Relaxed structures from a DFT study of anatase TiO2; (101) film at -3% biaxial strain

They can include metastable forms, forms that only their symmetry keeps from distorting, and reference structures, such as a clean host or a free molecule. Many lattices were held, and may come from another functional. Learned potentials proposed many of the starting structures, and made any amorphous part.

A crystal, started in the anatase structure (TiO2), relaxed in PBEsol while clamped as a (101) film:
{"group": "C2/m", "cell": {"a": 9.962, "b": 3.657, "c": 3.834, "beta": 108.78}, "sites": [["O", "4i", 0.0829, 0.5, 0.3198], ["O", "4i", 0.1681, 0, 0.8806], ["Ti", "4i", 0.1207, 0.5, 0.8483]]}

A crystal, started in the anatase structure (TiO2), relaxed in r2SCAN+rVV10 while clamped as a (101) film:
{"group": "C2/m", "cell": {"a": 9.941, "b": 3.662, "c": 3.838, "beta": 108.98}, "sites": [["O", "4i", 0.0837, 0.5, 0.3216], ["O", "4i", 0.1669, 0, 0.8866], ["Ti", "4i", 0.1208, 0.5, 0.8482]]}

A crystal, started in the anatase structure (TiO2), relaxed in LDA while clamped as a (101) film:
{"group": "C2/m", "cell": {"a": 9.869, "b": 3.63, "c": 3.801, "beta": 108.59}, "sites": [["O", "4i", 0.0831, 0.5, 0.319], ["O", "4i", 0.1685, 0, 0.876], ["Ti", "4i", 0.121, 0.5, 0.848]]}
